Relaxed structures from a DFT study of interstitial H in YAl3N4 (Cm)

They can include metastable forms and reference structures, such as a clean host or a free molecule. Learned potentials proposed many of the starting structures, and made any amorphous part.

A periodic cell (Al27HN36Y9, charge -1), relaxed in HSE06:
73
Lattice="0 -9.8123 0 9.1326 0 5.0285 -8.6343 -4.9061 5.0669" pbc="T T T"
Y 0.038 -6.545 0.032
Y 0.021 -3.263 0.018
Y 0.021 -0.014 0.017
N 0.121 -8.198 1.357
N 0.122 -4.892 1.357
N 0.131 -1.639 1.379
Al 1.831 -8.171 2.098
Al 1.831 -4.915 2.098
Al 1.842 -1.636 2.115
Al -1.344 -8.195 2.481
Al -1.344 -4.897 2.48
Al -1.365 -1.639 2.477
Al 4.463 -6.545 2.584
N -1.206 -6.546 3.444
N 4.721 -1.639 3.445
N -1.259 -9.831 3.482
N 4.777 -8.267 3.45
N 4.778 -4.822 3.45
N -1.259 -3.261 3.481
H 3.076 -6.545 3.691
N 1.281 -11.448 3.985
N -4.637 -9.81 3.977
N 1.237 -8.218 3.966
N -4.638 -6.541 3.984
N 7.23 -6.541 3.998
N 1.238 -4.864 3.965
N -4.635 -3.274 3.978
Al -5.545 -11.448 4.466
Al 0.37 -9.826 4.492
Al -5.524 -8.179 4.487
Al 6.345 -8.197 4.48
Al 0.415 -6.542 4.465
Al -5.524 -4.904 4.487
Al 6.345 -4.886 4.48
Al 0.369 -3.258 4.492
Al 6.332 -1.636 4.47
Y 3.215 -8.153 4.991
Y -2.7 -6.543 5.037
Y 3.215 -4.934 4.992
Y -2.737 -13.065 5.117
Y 3.224 -11.447 5.059
Y -2.738 -9.835 5.116
N -5.896 -11.45 6.425
N 3.343 -9.811 6.389
N -2.554 -8.156 6.393
N 3.364 -6.544 6.396
N -2.555 -4.931 6.394
N 3.345 -3.275 6.39
N -2.634 -11.449 6.488
N 0.075 -9.818 6.533
N -5.825 -8.176 6.541
N 6.029 -8.183 6.525
N 0.118 -6.542 6.519
N -5.825 -4.91 6.541
N 6.03 -4.902 6.524
N 0.075 -3.266 6.534
N 6.011 -1.637 6.504
Al 5.042 -9.805 7.135
Al -0.854 -8.167 7.149
Al 5.055 -6.542 7.13
Al -0.854 -4.917 7.149
Al 5.043 -3.28 7.136
Al -0.903 -11.448 7.187
Al 1.867 -9.814 7.49
Al -4.022 -8.158 7.524
Al 1.893 -6.545 7.496
Al -4.023 -4.932 7.525
Al 1.868 -3.274 7.491
N 1.974 -11.449 8.468
N 1.996 -8.181 8.494
N 1.996 -4.908 8.494
N -1.39 -8.157 9.025
N -1.39 -4.924 9.026

A periodic cell (Al27HN36Y9, charge +1), relaxed in DD-RSH-CAM:
73
Lattice="0 -9.8123 0 9.1326 0 5.0285 -8.6343 -4.9061 5.0669" pbc="T T T"
N 0.042 -8.149 1.289
N 0.047 -1.636 1.29
N 0.145 -4.894 1.368
Al 1.723 -8.117 2.047
Al 1.73 -1.665 2.049
Al 1.847 -4.893 2.101
Al -1.363 -8.159 2.474
Al -1.342 -4.897 2.464
Al -1.361 -1.634 2.474
N -1.234 -9.803 3.442
N 4.716 -4.898 3.424
N 4.821 -8.149 3.491
N -1.242 -6.53 3.464
N -1.24 -3.262 3.464
N 4.823 -1.65 3.492
N 7.106 -9.8 3.93
N 1.264 -8.166 3.908
N 1.267 -1.616 3.909
N -4.634 -9.799 3.964
N -4.677 -6.505 3.953
N 1.283 -4.891 3.962
N -4.677 -3.281 3.954
Al -5.626 -4.894 4.323
Al 0.379 -9.798 4.443
Al 0.386 -6.532 4.449
Al 0.387 -3.252 4.447
Al -5.531 -11.436 4.458
Al -5.531 -8.164 4.457
Al 6.326 -4.894 4.457
Al 6.362 -8.037 4.603
Al 6.364 -1.753 4.604
Y -8.6 -11.395 5.048
Y 3.209 -8.175 4.98
Y 3.215 -4.897 5.034
Y 3.211 -1.617 4.981
Y -2.747 -13.091 5.058
Y -2.71 -9.803 5.062
Y -8.597 -8.205 5.05
Y -2.749 -6.517 5.058
N 3.354 -9.803 6.334
N 3.36 -6.555 6.344
N -6.162 -4.891 6.317
N 3.36 -3.238 6.345
N -2.565 -11.455 6.389
N -2.564 -8.153 6.39
N -2.406 -4.898 6.378
N -5.837 -11.456 6.535
N 0.099 -9.801 6.492
N -5.836 -8.143 6.534
N 6.016 -8.149 6.542
N 0.145 -6.564 6.484
N 6.012 -4.894 6.498
N 0.145 -3.225 6.484
N 6.017 -1.64 6.542
H -5.199 -4.873 6.636
Al -0.676 -4.895 7.035
Al -0.858 -11.431 7.126
Al 5.037 -9.801 7.124
Al -0.857 -8.171 7.127
Al 5.041 -6.522 7.121
Al 5.041 -3.267 7.122
Al 1.883 -6.57 7.446
Al 1.882 -3.227 7.446
Al -4.023 -11.449 7.518
Al 1.886 -9.805 7.461
Al -4.022 -8.16 7.518
Al -3.179 -4.899 7.988
N 1.897 -4.898 8.381
N 2.007 -11.43 8.456
N 2.007 -8.179 8.456
N -1.389 -11.403 9.02
N -1.386 -8.198 9.021
Y 0.452 -14.705 10.058

A periodic cell (Al27HN36Y9, net moment 1 μB), relaxed in DD-RSH-CAM:
73
Lattice="0 -9.8123 0 9.1326 0 5.0285 -8.6343 -4.9061 5.0669" pbc="T T T"
Y 0.001 -6.528 0.007
Y 0.006 -3.258 0.004
N 0.152 -8.173 1.338
N 0.136 -4.886 1.345
N 0.145 -1.639 1.365
Al 1.844 -8.155 2.089
Al 1.841 -4.891 2.083
Al 1.847 -1.642 2.099
Al 4.515 -9.812 2.494
Al -1.321 -8.196 2.455
Al -1.342 -4.889 2.471
Al -1.338 -1.629 2.477
N 4.729 -8.178 3.406
N -1.151 -6.552 3.399
N 4.726 -4.899 3.393
N -1.214 -9.817 3.451
N -1.232 -3.245 3.471
N 4.705 -1.621 3.471
N -4.728 -6.553 3.874
N -4.61 -13.052 3.984
N -4.618 -9.814 3.987
N 1.298 -8.173 3.959
N 1.289 -4.883 3.956
N 1.298 -1.627 3.97
Al 6.34 -8.173 4.448
Al -5.504 -4.888 4.439
Al 6.327 -4.892 4.433
Al -5.508 -11.437 4.486
Al 0.397 -9.805 4.463
Al -5.532 -8.195 4.461
Al 0.414 -6.53 4.474
Al 0.395 -3.255 4.462
Al 6.331 -1.621 4.499
Y -2.779 -6.572 4.775
Y 3.227 -8.188 5.021
Y 3.229 -4.878 5.008
Y 3.212 -11.44 5.075
Y -2.685 -9.763 5.089
Y -8.583 -4.911 5.093
Y -2.693 -3.43 5.085
N 3.335 -6.531 6.317
N -2.574 -11.499 6.351
N 3.351 -9.796 6.4
N -2.558 -8.049 6.408
N 3.362 -3.274 6.395
N -5.827 -11.437 6.536
N 0.077 -9.803 6.509
N -5.817 -8.164 6.529
N 6.016 -8.166 6.485
N 0.153 -6.528 6.542
N -2.525 -5.116 6.545
N -5.814 -4.898 6.532
N 6.014 -4.9 6.476
N 0.094 -3.269 6.518
N 6.021 -1.624 6.513
H -2.496 -6.093 6.87
Al 5.028 -6.53 7.05
Al -0.883 -11.445 7.127
Al 5.058 -9.801 7.147
Al -0.859 -8.138 7.142
Al 5.068 -3.264 7.141
Al -0.736 -4.906 7.2
Al -4.036 -11.446 7.482
Al 1.863 -9.81 7.5
Al -4.033 -8.15 7.503
Al 1.918 -6.546 7.499
Al 1.892 -3.261 7.505
N 1.996 -11.443 8.492
N 1.988 -8.186 8.483
N 2 -4.894 8.474
N -1.376 -14.709 9.049
N -1.42 -11.439 8.997
N -1.42 -8.155 9.024

A periodic cell (Al27HN36Y9, charge -1), relaxed in DD-RSH-CAM:
73
Lattice="0 -9.8123 0 9.1326 0 5.0285 -8.6343 -4.9061 5.0669" pbc="T T T"
Y 0.037 -6.545 0.03
Y 0.021 -3.263 0.017
Y 0.021 -0.014 0.016
N 0.119 -8.198 1.355
N 0.12 -4.893 1.355
N 0.13 -1.639 1.376
Al 1.826 -8.171 2.097
Al 1.826 -4.915 2.096
Al 1.838 -1.636 2.114
Al -1.341 -8.194 2.481
Al -1.341 -4.898 2.481
Al -1.36 -1.639 2.478
Al 4.469 -6.545 2.585
N -1.204 -6.546 3.446
N 4.724 -1.639 3.447
N -1.255 -9.831 3.482
N 4.779 -8.268 3.451
N 4.779 -4.822 3.452
N -1.255 -3.261 3.481
H 3.085 -6.545 3.69
N 1.281 -11.448 3.985
N -4.637 -9.81 3.978
N 1.237 -8.217 3.965
N -4.638 -6.541 3.984
N 7.229 -6.541 3.996
N 1.238 -4.865 3.964
N -4.636 -3.273 3.979
Al -5.547 -11.448 4.466
Al 0.371 -9.825 4.488
Al -5.525 -8.179 4.485
Al 6.344 -8.198 4.477
Al 0.413 -6.542 4.462
Al -5.524 -4.904 4.485
Al 6.344 -4.886 4.477
Al 0.37 -3.259 4.488
Al 6.332 -1.635 4.468
Y 3.214 -8.153 4.989
Y -2.7 -6.543 5.038
Y 3.215 -4.935 4.99
Y -2.736 -13.066 5.115
Y 3.224 -11.447 5.058
Y -2.737 -9.835 5.114
N -5.899 -11.449 6.427
N 3.342 -9.811 6.387
N -2.555 -8.157 6.392
N 3.362 -6.544 6.395
N -2.556 -4.931 6.393
N 3.344 -3.275 6.388
N -2.634 -11.45 6.484
N 0.074 -9.817 6.537
N -5.826 -8.176 6.545
N 6.027 -8.183 6.529
N 0.116 -6.542 6.523
N -5.826 -4.91 6.545
N 6.028 -4.901 6.528
N 0.074 -3.267 6.537
N 6.011 -1.637 6.508
Al 5.038 -9.805 7.136
Al -0.858 -8.167 7.148
Al 5.05 -6.542 7.13
Al -0.858 -4.917 7.149
Al 5.038 -3.28 7.137
Al -0.906 -11.448 7.186
Al 1.872 -9.815 7.491
Al -4.017 -8.158 7.527
Al 1.897 -6.545 7.497
Al -4.018 -4.932 7.527
Al 1.873 -3.274 7.492
N 1.977 -11.449 8.47
N 1.998 -8.181 8.496
N 1.999 -4.908 8.496
N -1.39 -8.157 9.025
N -1.39 -4.924 9.026
